Relaxed crystal structures

AuReO4 (I41/a), relaxed in r2SCAN:
{"group": "I4_1/a", "origin": 2, "cell": {"a": 5.482, "c": 11.259}, "sites": [["Au", "4a", 0, 0.25, 0.125], ["Re", "4b", 0, 0.25, 0.625], ["O", "16f", 0.127, 0.0224, 0.7134]]}

AgReO4 (I-42m), relaxed in r2SCAN:
{"group": "I-42m", "cell": {"a": 5.093, "c": 7.141}, "sites": [["Re", "2a", 0, 0, 0], ["Ag", "2b", 0, 0, 0.5], ["O", "8i", 0.1981, 0.1981, 0.138]]}
